Relaxed point defects in YInS3 (Pnma)

Each is one defect in a periodic cell, named by the atoms that it adds and removes. Nearby atoms may have rearranged, and its site needn't be the most stable one. Unless it was free, the lattice is the bulk crystal's, which may come from another functional.

One interstitial In atom (In17S48Y16, charge +3), relaxed in r2SCAN:
81
Lattice="7.9489 -7.5474 0 7.9489 7.5474 0 0 0 14.0462" pbc="T T T"
In 11.165 -2.831 0.564
S 5.382 -2.834 0.738
S 13.128 0.858 0.701
S 5.182 1.019 0.701
In 9.51 4.716 0.72
In 8.015 -2.83 0.797
In 1.635 0.876 0.757
In 9.585 1.01 0.76
S 5.583 4.713 0.858
S 8.067 2.829 1.694
S 8.066 6.606 1.692
S 7.997 -4.951 1.876
S 7.995 -0.709 1.876
Y 5.189 -4.752 2.855
Y 5.191 -0.91 2.854
Y 13.262 -0.907 2.932
Y 5.312 2.793 2.931
S 10.868 4.719 2.897
S 10.904 -2.826 2.986
S 10.865 0.929 2.955
S 2.918 0.961 2.951
S 6.824 -2.836 4.152
S 6.834 0.948 4.237
S 14.783 0.932 4.236
S 6.872 4.713 4.205
Y 1.291 -0.959 4.326
Y 9.237 2.843 4.327
Y 9.202 -4.743 4.385
Y 9.198 -0.92 4.386
S 11.981 -0.959 5.435
S 4.025 -0.938 5.403
S 4.031 2.837 5.432
S 11.974 2.817 5.405
In 5.473 -2.834 6.342
S 9.179 -2.831 6.372
S 1.234 0.928 6.385
In 5.468 0.948 6.41
In 13.42 0.93 6.41
S 9.183 0.957 6.386
In 5.516 4.712 6.396
S 9.193 4.719 6.369
S 6.69 -4.724 7.698
In 10.38 -4.714 7.723
In 2.417 -0.945 7.734
S 6.689 -0.947 7.698
In 10.38 -0.95 7.723
S 6.698 2.839 7.747
In 10.367 2.831 7.733
S 14.646 -0.961 7.752
S 3.879 -2.831 8.667
S 11.845 -2.832 8.695
S 11.84 0.923 8.674
S 3.891 0.962 8.674
Y 6.637 -2.835 9.677
Y 14.638 0.921 9.757
Y 6.691 0.964 9.756
Y 6.654 4.711 9.808
S 9.019 -4.726 9.902
S 1.085 -0.936 9.94
S 9.018 -0.936 9.903
S 9.035 2.82 9.938
S 4.962 -0.946 11.018
S 12.91 2.82 11.02
Y 10.578 -2.834 11.161
S 12.997 -0.949 11.219
Y 2.734 0.926 11.229
Y 10.684 0.951 11.231
S 5.047 2.821 11.218
Y 10.593 4.712 11.264
S 7.87 -6.533 12.386
S 7.69 -2.837 12.38
S 7.871 0.864 12.385
S 7.883 4.712 12.429
In 6.093 -4.866 13.193
In 6.096 -0.802 13.19
S 10.4 -4.706 13.286
S 10.393 -0.957 13.288
In 14.472 -0.863 13.328
In 6.519 2.741 13.326
S 2.757 -0.944 13.366
S 10.708 2.828 13.367

One interstitial In atom (In17S48Y16, charge +1), loosely relaxed in r2SCAN:
81
Lattice="7.9489 -7.5474 0 7.9489 7.5474 0 0 0 14.0462" pbc="T T T"
In 9.44 -2.881 0.748
S 5.169 -2.801 0.724
S 5.169 0.911 0.725
In 9.445 0.996 0.749
In 1.717 1.056 0.882
S 13.162 1.12 0.9
S 5.216 4.539 0.901
In 9.666 4.608 0.884
S 8.025 -0.941 1.647
S 8.011 -4.733 1.702
S 8.012 2.849 1.7
S 8.116 6.604 1.781
Y 5.265 -0.941 2.793
Y 5.184 -4.667 2.883
S 10.776 -2.82 2.936
Y 13.267 -0.941 2.866
S 10.777 0.945 2.936
Y 5.183 2.786 2.882
S 2.923 0.949 3.038
S 10.871 4.723 3.04
S 6.841 -2.815 4.169
S 6.839 0.927 4.171
S 14.808 0.964 4.197
S 6.858 4.692 4.197
Y 9.173 -4.692 4.335
Y 9.181 -0.94 4.292
Y 9.17 2.804 4.335
Y 1.261 -0.942 4.394
S 4.057 -0.944 5.416
S 11.998 -0.944 5.368
S 4.038 2.833 5.425
S 11.99 2.825 5.423
S 9.179 -2.803 6.34
S 9.178 0.927 6.342
In 5.515 -2.82 6.384
S 1.249 0.947 6.391
In 5.514 0.933 6.387
In 13.452 0.932 6.365
In 5.501 4.727 6.366
S 9.202 4.719 6.391
S 6.695 -4.697 7.718
In 10.415 -4.712 7.665
In 10.37 -0.941 7.7
S 14.678 -0.944 7.677
S 6.698 2.81 7.719
In 10.417 2.832 7.666
In 2.459 -0.94 7.75
S 6.696 -0.943 7.759
S 11.854 -2.843 8.625
S 11.851 0.961 8.623
S 3.916 -2.825 8.703
S 3.915 0.947 8.701
Y 14.591 0.962 9.715
Y 6.638 4.7 9.717
S 9.08 -4.66 9.819
Y 6.654 -2.822 9.804
Y 6.658 0.94 9.805
S 9.082 2.781 9.821
S 1.1 -0.938 9.926
S 9.024 -0.939 9.906
S 12.828 -0.942 10.89
S 5.023 -4.731 11.174
Y 10.611 -2.849 11.182
S 5.005 -0.945 11.229
Y 2.712 1.006 11.244
Y 10.612 0.963 11.181
S 5.025 2.838 11.176
Y 10.658 4.655 11.242
S 7.932 -6.3 12.142
S 7.932 4.413 12.143
S 7.841 -2.822 12.425
S 7.842 0.935 12.424
In 7.696 6.604 13.204
S 10.568 -0.942 13.297
In 6.348 -4.697 13.399
S 10.674 -4.681 13.385
S 2.44 -0.942 13.351
In 6.394 -0.942 13.397
In 13.02 -0.944 13.442
In 6.353 2.812 13.402
S 10.675 2.8 13.389

One interstitial In atom (In17S48Y16, charge +2, atomic moments summing to 0.7 μB), relaxed in r2SCAN:
81
Lattice="7.9489 -7.5474 0 7.9489 7.5474 0 0 0 14.0462" pbc="T T T"
In 10.909 -2.832 0.641
S 5.448 -2.832 0.73
In 1.588 0.892 0.712
S 13.139 0.891 0.704
S 5.19 0.988 0.705
In 9.535 0.993 0.712
In 9.493 4.716 0.701
S 5.401 4.714 0.818
In 8.122 -2.83 0.852
S 8.039 2.842 1.681
S 8.04 6.592 1.681
S 7.961 -4.995 1.91
S 7.962 -0.667 1.912
Y 5.192 -4.766 2.845
Y 5.195 -0.896 2.846
Y 13.237 -0.91 2.916
S 10.842 0.932 2.929
S 2.895 0.96 2.93
Y 5.287 2.796 2.916
S 10.872 4.718 2.872
S 10.951 -2.829 3.124
S 6.82 -2.836 4.156
S 6.851 4.712 4.192
Y 1.281 -0.964 4.303
S 14.768 0.912 4.253
S 6.818 0.966 4.253
Y 9.228 2.846 4.304
Y 9.206 -4.736 4.386
Y 9.206 -0.928 4.386
S 4.017 -0.943 5.397
S 4.028 2.821 5.45
S 11.967 2.82 5.396
S 11.976 -0.941 5.451
In 5.471 -2.835 6.343
S 9.159 -2.831 6.401
S 1.235 0.922 6.377
In 5.465 0.944 6.418
In 13.417 0.935 6.418
S 9.183 0.963 6.378
In 5.505 4.713 6.395
S 9.186 4.718 6.354
S 6.686 -4.722 7.698
In 10.378 -4.711 7.725
In 2.419 -0.952 7.723
In 10.378 -0.951 7.726
S 14.646 -0.967 7.75
S 6.682 -0.947 7.699
S 6.7 2.844 7.746
In 10.368 2.837 7.721
S 3.88 -2.832 8.674
S 11.834 -2.831 8.71
S 11.842 0.933 8.668
S 3.891 0.953 8.67
Y 6.658 -2.835 9.693
Y 14.652 0.92 9.757
Y 6.705 0.969 9.758
Y 6.674 4.71 9.806
S 9.018 -4.735 9.899
S 1.086 -0.953 9.932
S 9.016 -0.925 9.9
S 9.039 2.837 9.932
S 4.995 -4.724 11.043
S 4.999 -0.951 11.041
Y 10.559 -2.833 11.2
S 13.03 -0.947 11.178
Y 2.744 0.904 11.216
Y 10.697 0.97 11.217
S 5.077 2.819 11.178
Y 10.608 4.714 11.285
S 7.876 -6.573 12.395
S 7.763 -2.835 12.356
S 7.876 0.903 12.397
S 7.858 4.712 12.448
In 6.178 -4.849 13.204
S 10.573 -4.82 13.233
In 6.176 -0.817 13.203
S 10.568 -0.844 13.234
In 14.411 -0.882 13.338
In 6.458 2.761 13.336
S 2.758 -0.961 13.366
S 10.707 2.845 13.366

S in place of one Y atom (In16S49Y15, charge +1), loosely relaxed in r2SCAN:
80
Lattice="7.9489 -7.5474 0 7.9489 7.5474 0 0 0 14.0462" pbc="T T T"
S 13.279 0.942 0.533
S 5.195 -2.78 0.702
In 9.533 -2.848 0.701
In 1.645 0.944 0.719
S 5.232 0.943 0.688
In 9.489 0.945 0.678
S 5.189 4.667 0.708
In 9.528 4.737 0.702
S 8.008 -4.735 1.632
S 8.049 -0.949 1.643
S 8.049 2.841 1.648
S 8.006 6.625 1.635
Y 5.291 -0.925 2.748
Y 5.255 -4.706 2.761
Y 13.202 -0.953 2.765
Y 5.29 2.813 2.752
S 10.835 -2.825 2.914
S 2.893 0.947 2.922
S 10.905 0.944 2.855
S 10.84 4.711 2.913
S 6.884 -2.838 4.116
S 6.895 0.94 4.144
S 14.802 0.939 4.133
S 6.881 4.718 4.122
Y 9.208 -4.708 4.239
Y 1.261 -0.955 4.236
Y 9.244 -0.957 4.258
Y 9.241 2.837 4.258
S 4.116 -0.949 5.332
S 4.113 2.836 5.338
S 12.035 -0.96 5.401
S 12.047 2.85 5.395
S 9.219 -2.872 6.337
In 5.591 -2.817 6.329
S 1.255 0.939 6.323
S 9.241 0.946 6.319
In 13.469 0.943 6.328
In 5.585 4.708 6.332
S 9.222 4.76 6.34
In 5.559 0.945 6.369
In 2.631 -0.903 7.548
In 10.562 -4.763 7.554
S 6.746 -0.963 7.719
In 10.351 -0.972 7.719
S 6.746 2.852 7.719
In 10.35 2.858 7.72
S 6.731 -4.681 7.758
S 14.668 -0.974 7.76
S 3.998 0.945 8.567
S 11.796 -2.862 8.718
S 3.862 -2.806 8.709
S 11.813 0.944 8.671
Y 14.406 0.946 9.706
Y 6.589 -2.775 9.819
Y 6.608 0.947 9.818
Y 6.583 4.656 9.823
S 9.002 -5.016 9.896
S 9.062 -1.018 9.935
S 1.119 -0.715 9.946
S 9.067 2.919 9.937
S 5.066 -4.718 11.189
S 5.105 -0.974 11.163
S 13.014 -0.955 11.187
S 1.664 0.914 11.179
S 5.099 2.852 11.164
Y 10.621 0.944 11.307
Y 10.719 -2.904 11.355
Y 10.741 4.782 11.36
S 7.871 -6.616 12.322
S 7.885 -2.856 12.356
S 7.896 0.941 12.388
S 7.88 4.73 12.368
In 6.421 -0.929 13.333
In 6.413 2.811 13.334
S 10.624 -4.695 13.393
In 6.375 -4.568 13.41
In 14.319 -1.101 13.413
S 2.68 -0.965 13.396
S 10.679 -0.941 13.356
S 10.68 2.824 13.364

S in place of one Y atom (In16S49Y15, charge -1), loosely relaxed in r2SCAN:
80
Lattice="7.9489 -7.5474 0 7.9489 7.5474 0 0 0 14.0462" pbc="T T T"
In 1.497 1.087 0.548
S 5.177 -2.766 0.664
In 9.537 -2.835 0.729
S 5.234 0.895 0.662
In 9.519 0.919 0.704
In 9.358 4.623 0.664
S 5.283 4.758 0.735
S 13.139 0.962 0.798
S 8.136 6.649 1.594
S 7.984 -4.681 1.714
S 8.04 -0.957 1.684
S 7.987 2.764 1.687
Y 5.243 -0.925 2.742
Y 5.201 2.827 2.74
Y 5.21 -4.694 2.781
Y 13.149 -0.934 2.795
S 2.861 0.967 2.828
S 10.782 4.704 2.838
S 10.826 -2.77 2.955
S 10.781 0.942 2.95
S 6.837 -2.821 4.148
S 14.774 0.931 4.137
S 6.843 4.727 4.127
Y 1.266 -0.93 4.219
S 6.821 0.947 4.176
Y 9.246 -4.708 4.271
Y 9.156 -0.933 4.316
Y 9.178 2.833 4.287
S 4.043 -0.96 5.309
S 4.063 2.842 5.319
S 12.04 -0.942 5.444
S 11.976 2.852 5.369
S 9.217 -2.838 6.343
S 1.24 0.946 6.299
In 13.46 0.967 6.349
S 9.186 4.754 6.314
In 5.511 -2.819 6.35
S 9.206 0.949 6.36
In 5.443 0.955 6.389
In 5.529 4.677 6.367
In 2.491 -0.908 7.607
S 6.671 -4.729 7.678
S 6.719 -0.96 7.698
In 10.402 -0.956 7.731
S 6.736 2.85 7.732
In 10.352 2.848 7.719
In 10.323 -4.749 7.797
S 14.676 -0.952 7.806
S 3.955 0.934 8.543
S 3.858 -2.789 8.647
S 11.843 -2.859 8.679
S 11.843 0.961 8.687
Y 6.887 -2.827 9.764
Y 6.681 0.921 9.823
Y 14.552 1.003 9.806
Y 6.643 4.686 9.835
S 8.749 6.754 9.787
S 8.964 -4.67 9.914
S 9.092 -0.941 9.938
S 9.101 2.867 9.953
S 5.394 -1.069 11.143
S 2.474 -0.243 11.096
S 5.091 -4.694 11.18
S 12.996 -0.954 11.179
S 5.142 2.84 11.151
Y 10.653 -3.014 11.335
Y 10.664 0.9 11.323
Y 10.921 4.639 11.271
S 7.948 0.99 12.433
S 7.897 4.759 12.441
S 7.754 -6.556 12.47
S 7.962 -2.884 12.465
S 2.666 -0.825 13.07
In 6.38 2.836 13.335
In 6.388 -4.68 13.434
In 6.551 -0.945 13.375
S 10.694 -0.916 13.377
In 14.316 -0.903 13.384
S 10.701 2.857 13.408
S 10.771 -4.613 13.539

S in place of one Y atom (In16S49Y15, charge -3), loosely relaxed in r2SCAN:
80
Lattice="7.9489 -7.5474 0 7.9489 7.5474 0 0 0 14.0462" pbc="T T T"
In 9.546 0.975 0.636
In 1.486 1.07 0.63
S 5.27 -2.824 0.693
In 9.524 -2.832 0.691
S 5.335 0.993 0.673
S 5.272 4.788 0.703
In 9.451 4.774 0.655
S 13.118 0.967 0.785
S 8.065 -0.918 1.637
S 8.059 2.86 1.641
S 8.005 -4.673 1.743
S 8.007 6.677 1.715
Y 5.237 -0.896 2.722
Y 5.212 2.858 2.716
Y 5.234 -4.697 2.768
Y 13.19 -0.91 2.767
S 10.827 -2.771 2.909
S 2.878 0.993 2.882
S 10.772 0.975 2.902
S 10.819 4.725 2.87
S 6.834 -2.78 4.138
S 6.815 4.722 4.119
Y 1.275 -0.915 4.227
S 6.807 0.969 4.152
S 14.755 0.971 4.158
Y 9.171 2.846 4.25
Y 9.243 -4.691 4.27
Y 9.187 -0.92 4.274
S 4.049 -0.948 5.298
S 11.932 -0.925 5.349
S 4.039 2.866 5.298
S 11.97 2.858 5.346
In 5.504 -2.807 6.346
S 9.207 -2.832 6.331
S 1.25 0.97 6.288
S 9.186 0.955 6.322
In 13.395 0.962 6.325
In 5.459 4.715 6.322
S 9.187 4.734 6.258
In 5.404 0.963 6.383
S 14.561 -0.92 7.604
S 6.67 -4.731 7.659
S 6.718 -0.953 7.696
In 2.41 -0.909 7.671
In 10.387 -0.949 7.713
In 10.345 2.848 7.676
S 6.701 2.857 7.677
In 10.333 -4.748 7.792
S 3.945 0.93 8.541
S 3.876 -2.812 8.586
S 11.833 -2.851 8.667
S 11.832 0.962 8.65
Y 6.708 4.722 9.722
S 8.849 6.484 9.668
Y 6.862 -2.85 9.759
Y 6.637 0.93 9.81
Y 14.713 0.936 9.751
S 8.971 -4.703 9.909
S 9.099 -0.969 9.922
S 9.048 2.791 9.88
S 5.119 -4.723 11.084
S 5.338 -1.077 11.106
S 13.067 -0.93 11.123
S 5.195 2.901 11.136
Y 10.73 4.715 11.135
Y 10.666 -3.027 11.329
Y 10.701 0.917 11.275
S 2.269 -0.463 11.848
S 7.959 -2.866 12.441
S 7.949 0.969 12.388
S 7.776 -6.535 12.515
S 7.955 4.778 12.452
In 6.336 -4.69 13.35
In 6.515 -0.938 13.322
S 10.709 -0.917 13.314
S 10.716 2.84 13.289
In 6.463 2.882 13.317
In 14.334 -0.892 13.369
S 10.752 -4.614 13.521
S 2.944 -0.854 13.782

S in place of one Y atom (In16S49Y15, charge -2, atomic moments summing to 0.7 μB), loosely relaxed in r2SCAN:
80
Lattice="7.9489 -7.5474 0 7.9489 7.5474 0 0 0 14.0462" pbc="T T T"
In 1.471 1.095 0.636
In 9.422 4.724 0.65
S 5.247 -2.795 0.685
In 9.542 -2.826 0.699
S 5.302 0.955 0.68
In 9.542 0.96 0.652
S 5.282 4.774 0.689
S 13.135 0.983 0.758
S 8.068 -0.928 1.648
S 8.032 2.827 1.643
S 7.99 -4.657 1.73
S 8.044 6.667 1.676
Y 5.25 -0.904 2.745
Y 5.205 2.846 2.725
Y 5.225 -4.687 2.761
Y 13.192 -0.916 2.761
S 10.804 4.733 2.843
S 10.839 -2.775 2.914
S 2.866 0.987 2.872
S 10.788 0.973 2.901
S 6.837 -2.793 4.144
S 14.763 0.962 4.14
S 6.823 4.724 4.112
Y 1.271 -0.917 4.235
S 6.811 0.968 4.162
Y 9.24 -4.693 4.277
Y 9.194 -0.923 4.283
Y 9.17 2.846 4.256
S 4.04 -0.952 5.307
S 4.039 2.857 5.306
S 11.968 2.86 5.344
S 11.955 -0.927 5.354
In 5.502 -2.805 6.345
S 9.208 -2.828 6.333
S 1.242 0.963 6.3
S 9.193 0.955 6.328
In 13.409 0.959 6.318
In 5.47 4.706 6.322
S 9.189 4.74 6.281
In 5.406 0.958 6.389
S 14.578 -0.933 7.629
S 6.662 -4.73 7.653
S 6.714 -0.953 7.699
In 10.387 -0.951 7.718
In 2.41 -0.908 7.688
In 10.354 2.846 7.682
S 6.705 2.853 7.686
In 10.325 -4.749 7.791
S 3.87 -2.806 8.62
S 3.939 0.929 8.554
S 11.831 -2.856 8.667
S 11.835 0.959 8.653
Y 14.669 0.946 9.748
Y 6.68 4.718 9.736
S 8.801 6.542 9.712
Y 6.854 -2.851 9.75
Y 6.65 0.936 9.807
S 8.957 -4.697 9.905
S 9.091 -0.961 9.927
S 9.062 2.806 9.894
S 5.108 -4.721 11.117
S 5.35 -1.072 11.127
S 13.036 -0.937 11.125
S 5.189 2.893 11.148
Y 10.748 4.677 11.175
Y 10.656 -3.03 11.322
Y 10.692 0.911 11.279
S 2.468 -0.331 11.687
S 7.951 -2.874 12.44
S 7.945 0.979 12.402
S 7.966 4.788 12.434
S 7.798 -6.578 12.477
S 10.708 -0.915 13.328
In 14.316 -0.897 13.349
In 6.449 2.871 13.324
S 10.711 2.86 13.323
In 6.368 -4.695 13.361
In 6.534 -0.939 13.354
S 10.747 -4.619 13.521
S 2.877 -0.819 13.63

S in place of one In atom (In15S49Y16, charge +1), loosely relaxed in r2SCAN:
80
Lattice="7.9489 -7.5474 0 7.9489 7.5474 0 0 0 14.0462" pbc="T T T"
In 9.62 -2.822 0.586
In 9.457 0.942 0.616
In 9.623 4.705 0.588
S 5.332 -2.934 0.738
S 5.194 0.939 0.742
S 13.223 0.941 0.719
S 5.332 4.814 0.739
S 1.294 0.942 1.243
S 8.076 -1.013 1.626
S 8.078 2.898 1.629
S 8.109 -4.893 1.724
S 8.111 6.78 1.724
Y 5.375 -1.012 2.717
Y 5.377 2.894 2.716
Y 5.094 -4.756 2.785
Y 13.041 -0.906 2.784
S 10.794 -2.861 2.873
S 2.595 0.944 2.918
S 10.783 0.945 2.865
S 10.796 4.752 2.875
S 6.845 -2.906 4.115
S 6.879 0.938 4.103
S 6.847 4.783 4.114
S 14.723 0.939 4.179
Y 9.209 -0.951 4.271
Y 9.212 2.833 4.273
Y 9.122 -4.681 4.412
Y 1.177 -0.988 4.412
S 4.051 -0.904 5.24
S 4.051 2.783 5.235
S 11.96 -0.957 5.37
S 11.957 2.834 5.371
In 5.458 -2.823 6.332
In 5.478 0.941 6.323
S 9.193 0.943 6.323
In 5.461 4.701 6.331
S 9.198 -2.824 6.365
S 1.248 0.941 6.379
In 13.419 0.94 6.381
S 9.198 4.71 6.369
S 6.686 -0.956 7.648
S 6.685 2.836 7.649
S 6.691 -4.713 7.686
S 14.642 -0.952 7.685
In 10.374 -0.932 7.709
In 10.373 2.817 7.712
In 10.379 -4.725 7.751
In 2.43 -0.938 7.753
S 3.905 -2.83 8.633
S 11.855 -2.832 8.629
S 3.904 0.943 8.668
S 11.845 0.943 8.659
Y 6.703 0.938 9.735
Y 6.727 -2.823 9.75
Y 14.697 0.938 9.761
Y 6.729 4.714 9.751
S 9.047 -4.717 9.925
S 1.102 -0.941 9.929
S 9.038 -0.935 9.895
S 9.033 2.824 9.897
S 5.101 -4.722 11.094
S 5.106 -0.936 11.114
S 13.05 -0.949 11.098
S 5.111 2.816 11.108
Y 10.712 -2.823 11.265
Y 10.663 0.943 11.26
Y 10.716 4.707 11.266
Y 2.669 0.944 11.435
S 7.902 -6.605 12.416
S 7.871 -2.823 12.412
S 7.851 0.94 12.415
S 7.871 4.703 12.415
In 6.401 -4.749 13.273
S 10.751 -4.574 13.283
S 2.797 -1.087 13.285
In 6.375 -0.953 13.329
S 10.726 -0.886 13.312
In 14.352 -0.917 13.274
In 6.372 2.834 13.329
S 10.728 2.772 13.314

Y in place of one S atom (In16S47Y17, charge +1), relaxed in r2SCAN:
80
Lattice="7.9489 -7.5474 0 7.9489 7.5474 0 0 0 14.0462" pbc="T T T"
S 5.192 -2.828 0.624
S 5.19 0.942 0.612
S 5.192 4.712 0.624
In 9.423 -2.86 0.658
In 1.545 0.944 0.743
In 9.457 0.945 0.654
In 9.423 4.75 0.661
S 13.172 0.945 0.769
S 7.964 -0.938 1.575
S 7.964 2.827 1.575
S 8.004 -4.761 1.732
S 8 6.65 1.734
Y 5.119 -4.62 2.655
Y 13.066 -1.04 2.653
Y 5.269 -0.92 2.664
Y 5.264 2.808 2.664
S 10.815 -2.754 2.81
S 10.814 4.643 2.813
S 2.928 0.948 2.919
S 10.806 0.944 2.853
S 6.876 -2.866 4.028
S 6.872 4.742 4.025
S 6.832 0.938 4.111
Y 9.135 -0.875 4.157
Y 9.131 2.757 4.152
Y 9.39 -4.592 4.332
Y 1.441 -1.067 4.337
S 7.692 -6.601 5.029
S 4.164 -0.997 5.211
S 4.165 2.877 5.216
S 12.142 -0.943 5.286
S 12.143 2.821 5.291
In 5.674 -2.853 6.244
S 9.15 -2.566 6.173
S 9.143 4.446 6.17
In 5.675 4.736 6.245
In 5.484 0.94 6.348
S 9.221 0.942 6.289
In 13.352 0.938 6.389
In 10.63 -4.487 7.441
In 2.67 -1.173 7.434
S 6.673 -0.989 7.705
In 10.279 -0.916 7.71
In 10.281 2.805 7.709
S 6.672 2.871 7.709
Y 8.686 -6.602 7.802
S 14.606 -0.868 7.847
S 6.651 -4.797 7.855
S 3.9 0.943 8.649
S 3.908 -2.939 8.653
S 11.864 -2.714 8.651
S 11.764 0.945 8.695
Y 6.702 -2.82 9.819
Y 6.574 0.943 9.754
Y 6.705 4.715 9.818
S 9.012 -4.772 9.924
S 8.995 -0.961 9.919
S 1.065 -0.879 9.93
S 8.991 2.856 9.917
Y 14.262 0.936 10.097
S 5.032 -0.964 11.142
S 5.041 2.848 11.14
Y 2.696 0.948 11.242
S 4.985 -4.631 11.255
Y 10.618 -2.868 11.27
S 12.929 -1.039 11.258
Y 10.522 0.948 11.328
Y 10.616 4.746 11.272
S 7.826 0.942 12.324
S 7.816 -6.6 12.439
S 7.864 -2.841 12.395
S 7.86 4.727 12.397
In 6.392 -0.937 13.308
In 6.393 2.822 13.309
In 6.439 -4.714 13.428
S 10.628 -4.725 13.366
S 2.673 -0.93 13.361
S 10.616 -0.936 13.357
In 14.388 -0.943 13.428
S 10.616 2.831 13.359

Y in place of one S atom (In16S47Y17, charge +3), relaxed in r2SCAN:
80
Lattice="7.9489 -7.5474 0 7.9489 7.5474 0 0 0 14.0462" pbc="T T T"
S 5.355 -2.928 0.603
S 5.121 0.909 0.731
In 9.448 1.037 0.698
S 5.027 4.343 0.737
In 9.668 4.629 0.696
In 9.162 -2.87 0.817
S 13.591 0.672 0.84
In 2.356 0.942 0.955
S 7.985 -0.831 1.645
S 8.396 6.663 1.558
S 8.03 2.889 1.661
S 8.14 -4.889 1.754
Y 5.323 -4.727 2.708
Y 5.273 -1.017 2.772
S 10.887 0.94 2.821
S 3.001 -2.835 2.885
S 10.745 -2.77 2.894
Y 13.108 -1.004 2.943
Y 5.295 2.767 2.938
S 3.07 1.001 3.237
S 6.882 -2.829 4.112
S 6.886 0.911 4.142
S 14.815 0.893 4.139
S 6.864 4.736 4.117
Y 9.174 -4.653 4.332
Y 1.281 -0.932 4.279
Y 9.205 -0.899 4.287
Y 9.292 2.847 4.259
S 12 2.851 5.317
S 4.067 -0.918 5.391
S 11.978 -0.929 5.436
S 4.079 2.926 5.461
In 5.496 -2.777 6.278
In 5.565 1.001 6.338
S 9.202 1.015 6.324
In 13.444 0.987 6.29
S 9.178 4.761 6.295
S 9.192 -2.769 6.365
S 1.22 0.973 6.391
In 5.58 4.77 6.377
S 6.683 -4.607 7.565
In 2.457 -0.855 7.629
In 10.405 -4.626 7.694
S 6.712 -0.879 7.681
In 10.394 -0.89 7.682
S 14.661 -0.918 7.736
In 10.391 2.897 7.656
S 6.724 2.911 7.752
S 3.969 1.033 8.556
S 11.859 0.995 8.61
S 3.794 -2.703 8.657
S 11.832 -2.739 8.772
Y 14.589 1.121 9.554
Y 6.687 -2.747 9.679
Y 6.777 1.005 9.741
S 8.944 -4.753 9.84
Y 6.705 4.789 9.831
S 9.056 -0.865 9.869
S 9.046 2.865 9.891
S 1.008 -0.677 10.153
S 4.965 -4.572 10.915
S 5.194 -0.901 11.091
Y 3.126 0.858 11.087
Y 10.418 -2.964 11.154
S 13.322 -0.657 11.228
Y 10.689 1.016 11.153
S 5.044 2.928 11.219
Y 10.633 4.674 11.233
S 7.898 -2.726 12.333
S 7.86 0.967 12.441
S 7.893 4.748 12.42
S 9.895 -5.287 12.989
In 6.553 -4.847 12.984
Y 7.984 7.415 12.999
S 10.42 -1.062 13.202
S 2.696 -0.998 13.184
In 6.368 -0.943 13.363
S 10.813 2.702 13.36
In 6.491 2.859 13.363
In 12.791 -1.14 13.564

Y in place of one S atom (In16S47Y17, charge +5), relaxed in r2SCAN:
80
Lattice="7.9489 -7.5474 0 7.9489 7.5474 0 0 0 14.0462" pbc="T T T"
S 13.959 0.986 0.493
S 5.066 1.056 0.658
In 9.494 1.062 0.681
S 5.235 -2.689 0.783
In 9.72 4.635 0.751
S 5.355 4.723 0.788
In 9.123 -2.774 0.914
In 1.915 1.035 1.04
S 8.098 2.904 1.637
S 8.256 6.621 1.566
S 8.002 -0.729 1.702
S 8.111 -4.76 1.9
S 11.04 0.931 2.717
Y 5.331 -4.641 2.823
S 10.808 -2.808 2.868
Y 5.258 -0.853 2.863
Y 13.278 -0.939 2.901
Y 5.182 2.873 2.865
S 2.968 -2.81 2.961
S 3.019 0.992 3.176
S 14.855 0.94 4.137
S 6.859 1.041 4.139
S 6.886 4.728 4.13
S 6.875 -2.73 4.154
Y 1.286 -0.945 4.341
Y 9.278 -0.905 4.298
Y 9.268 2.856 4.279
Y 9.203 -4.65 4.434
S 11.985 2.837 5.322
S 12.005 -0.964 5.371
S 4.04 -0.889 5.412
S 4.05 2.901 5.46
In 5.463 -2.767 6.282
In 13.419 0.946 6.252
In 5.565 0.994 6.336
S 9.233 0.963 6.309
In 5.579 4.721 6.344
S 9.201 4.734 6.349
S 9.212 -2.774 6.413
S 1.232 0.947 6.468
S 6.69 -4.642 7.489
In 10.427 2.845 7.636
In 10.469 -4.652 7.724
S 14.67 -0.997 7.672
In 2.483 -0.899 7.695
S 6.724 -0.89 7.66
In 10.422 -0.936 7.703
S 6.709 2.869 7.748
S 3.881 -2.784 8.646
S 11.89 0.935 8.63
S 3.989 0.99 8.628
S 11.848 -2.753 8.852
Y 14.72 1.024 9.382
Y 6.745 -2.797 9.597
Y 6.763 0.941 9.722
S 8.93 -4.79 9.81
S 9.065 2.788 9.826
Y 6.709 4.709 9.812
S 9.018 -0.987 9.892
S 1.112 -0.799 10.086
S 5.143 -4.712 10.898
S 5.244 -0.999 11.127
Y 10.593 0.945 11.098
Y 10.376 -3.082 11.18
Y 3.182 0.761 11.174
Y 10.653 4.608 11.197
S 13.621 -0.661 11.254
S 4.963 2.924 11.322
S 8.012 4.526 12.342
S 7.903 0.976 12.423
S 7.848 -2.874 12.61
S 9.466 -5.575 12.862
Y 8.035 7.105 12.868
S 10.403 -1.074 13.133
In 5.884 -4.437 13.202
S 2.721 -1.136 13.228
S 10.907 2.669 13.29
In 6.421 -0.838 13.4
In 6.463 2.838 13.416
In 12.727 -0.874 13.524
